Relaxed structures from a DFT study of these cases:
- HfCl4 adsorbed on a full inhibitor layer of bis(dimethylamino)dimethylsilane (bound by SiMe2(NMe2)2 → SiC4H12N* + C2H6N*; 1.1 per nm²) on bare TiN(100)
- the reaction HfCl4 → HfCl3* + Cl* at a full inhibitor layer of bis(dimethylamino)dimethylsilane (bound by SiMe2(NMe2)2 → SiC4H12N* + C2H6N*; 1.1 per nm²) on bare TiN(100)
- HfCl4 adsorbed on a full inhibitor layer of bis(dimethylamino)dimethylsilane (bound by SiMe2(NMe2)2 → SiC4H12N* + C2H6N*; 1.1 per nm²), less one molecule per cell, on bare TiN(100)
- the reaction [C2H6N]* + HfCl4 → Cl* + [C2H6N]HfCl3* at a full inhibitor layer of bis(dimethylamino)dimethylsilane (bound by SiMe2(NMe2)2 → SiC4H12N* + C2H6N*; 1.1 per nm²), less one molecule per cell, on bare TiN(100)
- the reaction HfCl4 → HfCl3* + Cl* at a full inhibitor layer of bis(dimethylamino)dimethylsilane (bound by SiMe2(NMe2)2 → SiC4H12N* + C2H6N*; 1.1 per nm²), less one molecule per cell, on bare TiN(100)

They can include metastable forms and reference structures, such as a clean host or a free molecule. Learned potentials proposed many of the starting structures, and made any amorphous part.

A slab (C6Cl4H18HfN82SiTi80), relaxed in r2SCAN+rVV10 with the first 80 atoms held:
192
Lattice="13.3585 0 0 0 13.3585 0 0 0 25" pbc="T T F"
N 0 0 6
N 6.679 0 6
Ti 4.676 0.668 6
Ti 11.355 0.668 6
N 2.672 1.336 6
N 9.351 1.336 6
Ti 0.668 2.004 6
Ti 7.347 2.004 6
N 5.343 2.672 6
N 12.023 2.672 6
Ti 3.34 3.34 6
Ti 10.019 3.34 6
N 1.336 4.008 6
N 8.015 4.008 6
Ti 6.011 4.676 6
Ti 12.691 4.676 6
N 4.008 5.343 6
N 10.687 5.343 6
Ti 2.004 6.011 6
Ti 8.683 6.011 6
N 0 6.679 6
N 6.679 6.679 6
Ti 4.676 7.347 6
Ti 11.355 7.347 6
N 2.672 8.015 6
N 9.351 8.015 6
Ti 0.668 8.683 6
Ti 7.347 8.683 6
N 5.343 9.351 6
N 12.023 9.351 6
Ti 3.34 10.019 6
Ti 10.019 10.019 6
N 1.336 10.687 6
N 8.015 10.687 6
Ti 6.011 11.355 6
Ti 12.691 11.355 6
N 4.008 12.023 6
N 10.687 12.023 6
Ti 2.004 12.691 6
Ti 8.683 12.691 6
Ti 0 0 8.112
Ti 6.679 0 8.112
N 4.676 0.668 8.112
N 11.355 0.668 8.112
Ti 2.672 1.336 8.112
Ti 9.351 1.336 8.112
N 0.668 2.004 8.112
N 7.347 2.004 8.112
Ti 5.343 2.672 8.112
Ti 12.023 2.672 8.112
N 3.34 3.34 8.112
N 10.019 3.34 8.112
Ti 1.336 4.008 8.112
Ti 8.015 4.008 8.112
N 6.011 4.676 8.112
N 12.691 4.676 8.112
Ti 4.008 5.343 8.112
Ti 10.687 5.343 8.112
N 2.004 6.011 8.112
N 8.683 6.011 8.112
Ti 0 6.679 8.112
Ti 6.679 6.679 8.112
N 4.676 7.347 8.112
N 11.355 7.347 8.112
Ti 2.672 8.015 8.112
Ti 9.351 8.015 8.112
N 0.668 8.683 8.112
N 7.347 8.683 8.112
Ti 5.343 9.351 8.112
Ti 12.023 9.351 8.112
N 3.34 10.019 8.112
N 10.019 10.019 8.112
Ti 1.336 10.687 8.112
Ti 8.015 10.687 8.112
N 6.011 11.355 8.112
N 12.691 11.355 8.112
Ti 4.008 12.023 8.112
Ti 10.687 12.023 8.112
N 2.004 12.691 8.112
N 8.683 12.691 8.112
N 0 0 10.234
Ti 4.7 0.661 10.211
Ti 11.361 0.682 10.216
N 2.676 1.333 10.24
N 9.356 1.339 10.233
Ti 0.657 2.028 10.23
Ti 7.344 1.987 10.224
N 5.343 2.668 10.235
Ti 3.326 3.331 10.229
Ti 10.045 3.355 10.221
N 8.018 4.008 10.233
Ti 6.005 4.669 10.216
N 4.003 5.351 10.237
Ti 1.98 5.999 10.226
Ti 8.703 6.016 10.219
N 6.678 6.679 10.233
Ti 11.372 7.323 10.229
Ti 4.676 7.376 10.198
N 2.668 8.015 10.235
N 9.343 8.019 10.239
Ti 0.66 8.669 10.223
Ti 7.302 8.702 10.213
N 12.021 9.349 10.234
Ti 3.381 10.017 10.222
Ti 10.02 10.008 10.209
N 1.343 10.684 10.235
N 8.016 10.684 10.234
Ti 6.004 11.351 10.236
Ti 12.688 11.355 10.199
N 4.01 12.027 10.239
N 10.682 12.023 10.234
Ti 2.012 12.697 10.221
Ti 8.658 12.692 10.227
N 6.679 13.352 10.237
N 12.024 2.681 10.256
N 1.327 4.012 10.259
N 10.695 5.343 10.255
N 0 6.671 10.259
N 5.343 9.354 10.257
Ti 12.688 4.679 10.437
Ti 2.596 1.34 12.225
Ti 9.352 1.35 12.22
Ti 5.36 2.763 12.233
Ti 8.012 3.996 12.216
Ti 4.005 5.358 12.219
Ti 6.68 6.665 12.218
Ti 2.692 8.028 12.225
Ti 9.349 8.033 12.221
Ti 12.005 9.374 12.224
Ti 1.313 10.687 12.215
Ti 8.018 10.67 12.221
Ti 3.974 11.939 12.236
Ti 10.678 12.03 12.221
Ti 0.007 13.327 12.223
N 11.348 0.631 12.343
Ti 12.003 2.575 12.338
N 9.998 3.331 12.349
Ti 1.428 3.996 12.34
Ti 10.582 5.375 12.333
N 8.644 6.029 12.343
Ti 0.034 6.779 12.342
N 4.671 7.33 12.317
N 11.337 7.375 12.346
N 0.675 8.724 12.347
N 6.014 11.356 12.343
Ti 6.807 13.341 12.311
N 0.678 1.977 12.365
N 7.347 2.011 12.363
N 3.372 3.33 12.351
N 6.011 4.684 12.393
N 2.027 6.033 12.353
N 7.349 8.682 12.357
N 3.337 10.021 12.364
N 10.014 10.018 12.382
N 12.686 11.353 12.376
N 2.003 12.684 12.382
N 8.706 12.682 12.388
N 12.684 4.683 12.539
Ti 5.355 9.328 12.552
N 4.666 0.667 12.694
Si 4.967 0.584 14.408
N 5.263 9.135 14.522
N 6.66 0.034 14.628
Hf 12.656 4.693 14.554
H 3.163 9.084 14.667
H 7.5 1.972 14.845
H 5.381 3.068 14.771
H 6.165 11.335 14.846
H 3.891 11.688 14.83
H 7.331 9.129 14.911
H 8.641 0.629 15.02
Cl 11.908 2.389 14.962
Cl 1.595 3.947 14.975
Cl 10.361 5.448 14.956
Cl 0.072 6.986 14.956
H 7.89 11.729 15.004
H 3.97 7.565 15.14
C 7.62 0.967 15.239
C 4.81 2.252 15.236
C 4.05 8.669 15.157
C 6.871 12.067 15.232
C 3.842 12.704 15.246
H 2.801 13.033 15.201
H 3.767 2.572 15.262
C 6.4 8.742 15.325
H 6.503 7.641 15.387
H 4.002 8.971 16.214
H 7.508 0.991 16.329
H 5.17 2.186 16.267
H 6.779 12.115 16.325
H 4.122 12.605 16.3
H 6.304 9.103 16.361

A slab (C6Cl4H18HfN82SiTi80), relaxed in r2SCAN+rVV10 with the first 80 atoms held:
192
Lattice="13.3585 0 0 0 13.3585 0 0 0 25" pbc="T T F"
N 0 0 6
N 6.679 0 6
Ti 4.676 0.668 6
Ti 11.355 0.668 6
N 2.672 1.336 6
N 9.351 1.336 6
Ti 0.668 2.004 6
Ti 7.347 2.004 6
N 5.343 2.672 6
N 12.023 2.672 6
Ti 3.34 3.34 6
Ti 10.019 3.34 6
N 1.336 4.008 6
N 8.015 4.008 6
Ti 6.011 4.676 6
Ti 12.691 4.676 6
N 4.008 5.343 6
N 10.687 5.343 6
Ti 2.004 6.011 6
Ti 8.683 6.011 6
N 0 6.679 6
N 6.679 6.679 6
Ti 4.676 7.347 6
Ti 11.355 7.347 6
N 2.672 8.015 6
N 9.351 8.015 6
Ti 0.668 8.683 6
Ti 7.347 8.683 6
N 5.343 9.351 6
N 12.023 9.351 6
Ti 3.34 10.019 6
Ti 10.019 10.019 6
N 1.336 10.687 6
N 8.015 10.687 6
Ti 6.011 11.355 6
Ti 12.691 11.355 6
N 4.008 12.023 6
N 10.687 12.023 6
Ti 2.004 12.691 6
Ti 8.683 12.691 6
Ti 0 0 8.112
Ti 6.679 0 8.112
N 4.676 0.668 8.112
N 11.355 0.668 8.112
Ti 2.672 1.336 8.112
Ti 9.351 1.336 8.112
N 0.668 2.004 8.112
N 7.347 2.004 8.112
Ti 5.343 2.672 8.112
Ti 12.023 2.672 8.112
N 3.34 3.34 8.112
N 10.019 3.34 8.112
Ti 1.336 4.008 8.112
Ti 8.015 4.008 8.112
N 6.011 4.676 8.112
N 12.691 4.676 8.112
Ti 4.008 5.343 8.112
Ti 10.687 5.343 8.112
N 2.004 6.011 8.112
N 8.683 6.011 8.112
Ti 0 6.679 8.112
Ti 6.679 6.679 8.112
N 4.676 7.347 8.112
N 11.355 7.347 8.112
Ti 2.672 8.015 8.112
Ti 9.351 8.015 8.112
N 0.668 8.683 8.112
N 7.347 8.683 8.112
Ti 5.343 9.351 8.112
Ti 12.023 9.351 8.112
N 3.34 10.019 8.112
N 10.019 10.019 8.112
Ti 1.336 10.687 8.112
Ti 8.015 10.687 8.112
N 6.011 11.355 8.112
N 12.691 11.355 8.112
Ti 4.008 12.023 8.112
Ti 10.687 12.023 8.112
N 2.004 12.691 8.112
N 8.683 12.691 8.112
Ti 4.696 0.661 10.219
Ti 11.363 0.689 10.204
N 2.67 1.333 10.237
N 9.351 1.336 10.234
Ti 0.645 2.016 10.21
Ti 7.334 1.989 10.229
N 5.343 2.668 10.234
Ti 3.345 3.321 10.219
Ti 10.042 3.33 10.206
N 1.336 4.008 10.236
N 8.02 4.006 10.234
Ti 6.006 4.67 10.216
Ti 12.68 4.669 10.218
N 4.003 5.349 10.236
Ti 1.99 6.018 10.222
Ti 8.689 6.021 10.209
N 6.677 6.678 10.233
Ti 4.684 7.372 10.203
N 2.668 8.017 10.235
Ti 0.647 8.681 10.232
Ti 7.31 8.697 10.215
N 12.021 9.348 10.245
Ti 3.374 10.011 10.224
Ti 10.032 9.999 10.221
N 1.343 10.685 10.238
N 8.016 10.686 10.238
Ti 12.681 11.343 10.216
Ti 5.998 11.356 10.236
N 4.008 12.024 10.236
N 10.681 12.027 10.235
Ti 2.017 12.696 10.226
Ti 8.664 12.697 10.232
N 0 13.356 10.237
N 6.679 13.353 10.243
N 12.023 2.674 10.26
N 10.689 5.351 10.252
N 13.357 6.676 10.252
N 9.348 8.015 10.255
N 5.342 9.355 10.257
Ti 11.375 7.356 10.407
Ti 2.59 1.362 12.221
Ti 9.375 1.363 12.226
Ti 5.359 2.763 12.232
Ti 1.337 3.999 12.226
Ti 8.007 4.011 12.215
Ti 3.985 5.343 12.218
Ti 10.648 5.25 12.248
Ti 6.664 6.649 12.224
Ti 2.685 8.035 12.228
Ti 1.33 10.697 12.22
Ti 8.015 10.686 12.225
Ti 3.974 11.937 12.239
Ti 10.661 12.036 12.221
Ti 13.347 13.349 12.226
N 11.354 0.658 12.327
N 10.001 3.337 12.335
N 12.694 4.671 12.325
N 2.038 6.004 12.349
Ti 0.09 6.637 12.313
N 4.666 7.323 12.318
Ti 9.258 8.024 12.253
Ti 12.041 9.449 12.311
N 6.012 11.361 12.346
N 12.697 11.394 12.341
Ti 6.806 13.344 12.32
N 0.679 1.997 12.357
N 7.349 2.015 12.362
Ti 12.055 2.659 12.442
N 3.337 3.336 12.377
N 6.004 4.678 12.396
N 8.672 6.002 12.361
N 0.682 8.694 12.38
N 7.34 8.676 12.367
N 3.334 10.02 12.362
N 10.002 10.026 12.369
N 2.001 12.695 12.379
N 8.706 12.692 12.396
N 11.359 7.347 12.535
Ti 5.358 9.328 12.549
N 4.66 0.677 12.681
Si 4.906 0.527 14.398
N 5.241 9.141 14.519
N 6.62 0.06 14.639
Hf 11.482 7.423 14.564
H 3.139 9.095 14.654
H 3.954 11.541 14.713
Cl 11.994 2.683 14.817
H 7.347 2.043 14.866
H 5.135 3.004 14.893
H 7.31 9.121 14.926
H 6.226 11.34 14.852
Cl 0.212 6.384 15
Cl 11.969 9.709 14.987
H 7.928 11.823 15.046
H 8.559 0.771 15.073
H 3.944 7.573 15.126
C 4.024 8.678 15.146
H 2.783 12.813 15.122
C 3.841 12.543 15.154
C 7.515 1.047 15.267
C 4.588 2.14 15.291
H 3.526 2.396 15.25
C 6.371 8.74 15.33
C 6.888 12.106 15.252
H 6.468 7.639 15.389
Cl 9.504 6.735 15.628
H 3.972 8.976 16.204
H 4.128 12.418 16.204
H 4.873 2.049 16.344
H 6.77 12.149 16.342
H 7.377 1.066 16.354
H 6.27 9.099 16.366

A slab (C6Cl4H18HfN82SiTi80), relaxed in r2SCAN+rVV10 with the first 80 atoms held:
192
Lattice="13.3585 0 0 0 13.3585 0 0 0 25" pbc="T T F"
N 0 0 6
N 6.679 0 6
Ti 4.676 0.668 6
Ti 11.355 0.668 6
N 2.672 1.336 6
N 9.351 1.336 6
Ti 0.668 2.004 6
Ti 7.347 2.004 6
N 5.343 2.672 6
N 12.023 2.672 6
Ti 3.34 3.34 6
Ti 10.019 3.34 6
N 1.336 4.008 6
N 8.015 4.008 6
Ti 6.011 4.676 6
Ti 12.691 4.676 6
N 4.008 5.343 6
N 10.687 5.343 6
Ti 2.004 6.011 6
Ti 8.683 6.011 6
N 0 6.679 6
N 6.679 6.679 6
Ti 4.676 7.347 6
Ti 11.355 7.347 6
N 2.672 8.015 6
N 9.351 8.015 6
Ti 0.668 8.683 6
Ti 7.347 8.683 6
N 5.343 9.351 6
N 12.023 9.351 6
Ti 3.34 10.019 6
Ti 10.019 10.019 6
N 1.336 10.687 6
N 8.015 10.687 6
Ti 6.011 11.355 6
Ti 12.691 11.355 6
N 4.008 12.023 6
N 10.687 12.023 6
Ti 2.004 12.691 6
Ti 8.683 12.691 6
Ti 0 0 8.112
Ti 6.679 0 8.112
N 4.676 0.668 8.112
N 11.355 0.668 8.112
Ti 2.672 1.336 8.112
Ti 9.351 1.336 8.112
N 0.668 2.004 8.112
N 7.347 2.004 8.112
Ti 5.343 2.672 8.112
Ti 12.023 2.672 8.112
N 3.34 3.34 8.112
N 10.019 3.34 8.112
Ti 1.336 4.008 8.112
Ti 8.015 4.008 8.112
N 6.011 4.676 8.112
N 12.691 4.676 8.112
Ti 4.008 5.343 8.112
Ti 10.687 5.343 8.112
N 2.004 6.011 8.112
N 8.683 6.011 8.112
Ti 0 6.679 8.112
Ti 6.679 6.679 8.112
N 4.676 7.347 8.112
N 11.355 7.347 8.112
Ti 2.672 8.015 8.112
Ti 9.351 8.015 8.112
N 0.668 8.683 8.112
N 7.347 8.683 8.112
Ti 5.343 9.351 8.112
Ti 12.023 9.351 8.112
N 3.34 10.019 8.112
N 10.019 10.019 8.112
Ti 1.336 10.687 8.112
Ti 8.015 10.687 8.112
N 6.011 11.355 8.112
N 12.691 11.355 8.112
Ti 4.008 12.023 8.112
Ti 10.687 12.023 8.112
N 2.004 12.691 8.112
N 8.683 12.691 8.112
Ti 4.69 0.666 10.141
Ti 11.358 0.666 10.211
N 9.352 1.337 10.23
Ti 0.674 1.992 10.223
Ti 7.327 1.985 10.225
N 5.341 2.666 10.24
N 12.029 2.669 10.236
Ti 3.354 3.343 10.239
Ti 10.029 3.333 10.21
N 1.338 4.008 10.239
N 8.012 4.005 10.229
Ti 5.985 4.687 10.227
Ti 12.692 4.675 10.208
N 10.684 5.342 10.234
Ti 2.023 6.028 10.209
Ti 8.668 6.022 10.213
N 0.001 6.678 10.233
Ti 11.354 7.347 10.209
N 2.677 8.02 10.249
N 9.344 8.019 10.234
Ti 0.68 8.681 10.212
Ti 7.313 8.668 10.223
N 12.022 9.354 10.234
Ti 3.368 10.007 10.23
Ti 10.013 10.019 10.211
N 1.342 10.689 10.238
N 8.013 10.682 10.241
Ti 12.687 11.361 10.209
N 10.681 12.023 10.238
Ti 2.021 12.694 10.23
Ti 8.665 12.702 10.24
N 0.005 13.356 10.238
N 6.672 -0.001 10.266
N 2.685 1.335 10.256
N 4 5.352 10.258
N 6.668 6.676 10.254
N 5.345 9.349 10.254
Ti 6.01 11.361 10.252
N 4.017 12.03 10.257
Ti 4.671 7.347 10.407
Ti 9.371 1.355 12.223
Ti 12.035 2.671 12.23
Ti 1.321 4.007 12.227
Ti 8.043 3.999 12.202
Ti 10.683 5.339 12.221
Ti 13.342 6.665 12.218
Ti 9.363 8.02 12.218
Ti 12.024 9.355 12.221
Ti 1.319 10.708 12.222
Ti 8.032 10.672 12.235
Ti 10.678 12.025 12.231
Ti 0.001 13.346 12.232
Ti 2.614 1.356 12.262
N 7.356 2.012 12.316
Ti 5.368 2.748 12.256
N 6.012 4.65 12.336
Ti 3.931 5.306 12.343
N 1.957 6.019 12.302
N 8.715 5.998 12.333
Ti 6.725 6.619 12.341
Ti 2.604 8.066 12.335
N 0.623 8.699 12.315
N 7.372 8.67 12.335
N 3.331 10.05 12.343
Ti 3.985 11.974 12.263
N 11.364 0.668 12.381
N 0.673 1.999 12.394
N 3.323 3.315 12.355
N 10.029 3.338 12.38
N 12.686 4.676 12.378
N 11.352 7.346 12.375
Ti 5.384 9.374 12.377
N 10.025 10.011 12.382
N 6.031 11.369 12.374
N 12.685 11.356 12.377
N 2.003 12.694 12.398
N 8.712 12.687 12.406
Ti 6.8 13.327 12.362
N 4.661 7.34 12.573
N 4.682 0.671 12.916
H 5.654 3.493 14.497
Si 5.13 0.923 14.582
H 7.654 2.362 14.563
N 5.452 9.425 14.582
H 7.319 10.437 14.647
H 4.951 11.462 14.669
N 6.846 0.399 14.799
H 8.845 1.07 14.838
Hf 4.646 7.42 14.776
Cl 2.291 8.261 14.837
Cl 3.443 5.251 14.883
Cl 6.852 6.27 14.874
H 7.415 8.692 14.897
H 3.58 10.36 14.855
C 7.842 1.443 15.102
C 5.16 2.708 15.082
C 6.815 9.57 15.104
C 4.626 10.508 15.103
H 4.135 3.033 15.229
H 3.259 12.782 15.356
H 8.116 12.266 15.579
H 6.394 11.913 15.738
C 3.943 0.142 15.809
C 7.129 12.698 15.774
H 5.649 2.748 16.062
H 3.334 0.949 16.225
H 7.861 1.663 16.175
H 6.798 9.732 16.189
H 4.708 10.578 16.196
H 4.439 13.009 16.648
H 7.14 13.105 16.793
Cl 4.769 7.682 17.179

A slab (C4ClH12N81SiTi80), relaxed in r2SCAN+rVV10 with the first 80 atoms held:
179
Lattice="13.3585 0 0 0 13.3585 0 0 0 25" pbc="T T F"
N 0 0 6
N 6.679 0 6
Ti 4.676 0.668 6
Ti 11.355 0.668 6
N 2.672 1.336 6
N 9.351 1.336 6
Ti 0.668 2.004 6
Ti 7.347 2.004 6
N 5.343 2.672 6
N 12.023 2.672 6
Ti 3.34 3.34 6
Ti 10.019 3.34 6
N 1.336 4.008 6
N 8.015 4.008 6
Ti 6.011 4.676 6
Ti 12.691 4.676 6
N 4.008 5.343 6
N 10.687 5.343 6
Ti 2.004 6.011 6
Ti 8.683 6.011 6
N 0 6.679 6
N 6.679 6.679 6
Ti 4.676 7.347 6
Ti 11.355 7.347 6
N 2.672 8.015 6
N 9.351 8.015 6
Ti 0.668 8.683 6
Ti 7.347 8.683 6
N 5.343 9.351 6
N 12.023 9.351 6
Ti 3.34 10.019 6
Ti 10.019 10.019 6
N 1.336 10.687 6
N 8.015 10.687 6
Ti 6.011 11.355 6
Ti 12.691 11.355 6
N 4.008 12.023 6
N 10.687 12.023 6
Ti 2.004 12.691 6
Ti 8.683 12.691 6
Ti 0 0 8.112
Ti 6.679 0 8.112
N 4.676 0.668 8.112
N 11.355 0.668 8.112
Ti 2.672 1.336 8.112
Ti 9.351 1.336 8.112
N 0.668 2.004 8.112
N 7.347 2.004 8.112
Ti 5.343 2.672 8.112
Ti 12.023 2.672 8.112
N 3.34 3.34 8.112
N 10.019 3.34 8.112
Ti 1.336 4.008 8.112
Ti 8.015 4.008 8.112
N 6.011 4.676 8.112
N 12.691 4.676 8.112
Ti 4.008 5.343 8.112
Ti 10.687 5.343 8.112
N 2.004 6.011 8.112
N 8.683 6.011 8.112
Ti 0 6.679 8.112
Ti 6.679 6.679 8.112
N 4.676 7.347 8.112
N 11.355 7.347 8.112
Ti 2.672 8.015 8.112
Ti 9.351 8.015 8.112
N 0.668 8.683 8.112
N 7.347 8.683 8.112
Ti 5.343 9.351 8.112
Ti 12.023 9.351 8.112
N 3.34 10.019 8.112
N 10.019 10.019 8.112
Ti 1.336 10.687 8.112
Ti 8.015 10.687 8.112
N 6.011 11.355 8.112
N 12.691 11.355 8.112
Ti 4.008 12.023 8.112
Ti 10.687 12.023 8.112
N 2.004 12.691 8.112
N 8.683 12.691 8.112
N 6.678 0 10.24
Ti 4.686 0.663 10.218
Ti 11.354 0.668 10.212
N 2.677 1.334 10.241
N 9.353 1.341 10.236
Ti 0.67 2.005 10.223
Ti 7.332 1.983 10.243
N 5.345 2.676 10.238
N 12.023 2.673 10.237
Ti 3.347 3.333 10.23
Ti 10.021 3.343 10.216
N 1.338 4.01 10.238
N 8.015 4.006 10.241
Ti 6.017 4.693 10.224
Ti 12.692 4.677 10.214
N 4.005 5.345 10.24
N 10.682 5.345 10.239
Ti 2.002 6.015 10.216
Ti 8.663 6.025 10.214
N -0.001 6.68 10.238
Ti 4.697 7.336 10.21
Ti 11.354 7.345 10.223
N 2.675 8.015 10.239
N 9.35 8.016 10.242
Ti 0.659 8.683 10.216
Ti 7.338 8.656 10.215
N 5.344 9.352 10.241
N 12.019 9.351 10.238
Ti 3.339 10.022 10.229
Ti 10.02 10.017 10.219
N 1.334 10.685 10.236
N 8.015 10.679 10.238
Ti 6.016 11.377 10.24
Ti 12.692 11.352 10.213
N 4.01 12.023 10.241
N 10.685 12.023 10.238
Ti 2.011 12.693 10.227
Ti 8.668 12.702 10.231
N 13.356 13.357 10.237
N 6.68 6.678 10.264
Ti 2.581 1.363 12.231
Ti 9.372 1.358 12.229
Ti 12.034 2.671 12.231
Ti 5.36 2.765 12.236
Ti 1.336 4.023 12.23
Ti 8.031 4.019 12.23
Ti 10.691 5.34 12.229
Ti 3.993 5.363 12.234
Ti 0.001 6.679 12.231
Ti 2.667 8.028 12.229
Ti 9.343 8.011 12.237
Ti 5.358 9.33 12.231
Ti 12.019 9.353 12.232
Ti 1.317 10.684 12.228
Ti 8.023 10.665 12.224
Ti 3.966 11.933 12.239
Ti 10.679 12.025 12.229
Ti 13.346 13.344 12.229
N 8.702 6.007 12.339
N 4.66 7.352 12.335
N 7.353 8.693 12.345
Ti 6.8 13.317 12.318
N 11.358 0.669 12.385
N 0.663 2.006 12.4
N 7.351 2.015 12.373
N 3.333 3.345 12.385
N 10.025 3.345 12.388
N 6.007 4.67 12.356
N 12.691 4.682 12.386
N 2 6.02 12.383
Ti 6.674 6.665 12.44
N 11.354 7.345 12.383
N 0.659 8.682 12.386
N 3.335 10.011 12.403
N 10.02 10.011 12.387
N 6.008 11.343 12.372
N 12.685 11.352 12.386
N 1.996 12.691 12.388
N 8.708 12.683 12.398
N 4.655 0.672 12.69
Si 4.942 0.642 14.4
N 6.612 0.031 14.65
H 5.425 3.145 14.725
Cl 6.668 6.656 14.827
H 7.507 1.94 14.856
H 6.061 11.352 14.863
H 3.722 11.832 14.893
H 8.602 0.563 15.069
H 7.782 11.694 15.081
C 4.829 2.342 15.183
H 3.793 2.687 15.188
H 2.742 13.245 15.248
C 7.591 0.938 15.268
C 6.769 12.066 15.275
C 3.762 12.853 15.294
H 5.172 2.286 16.221
H 4.045 12.762 16.347
H 7.46 0.984 16.356
H 6.637 12.122 16.362
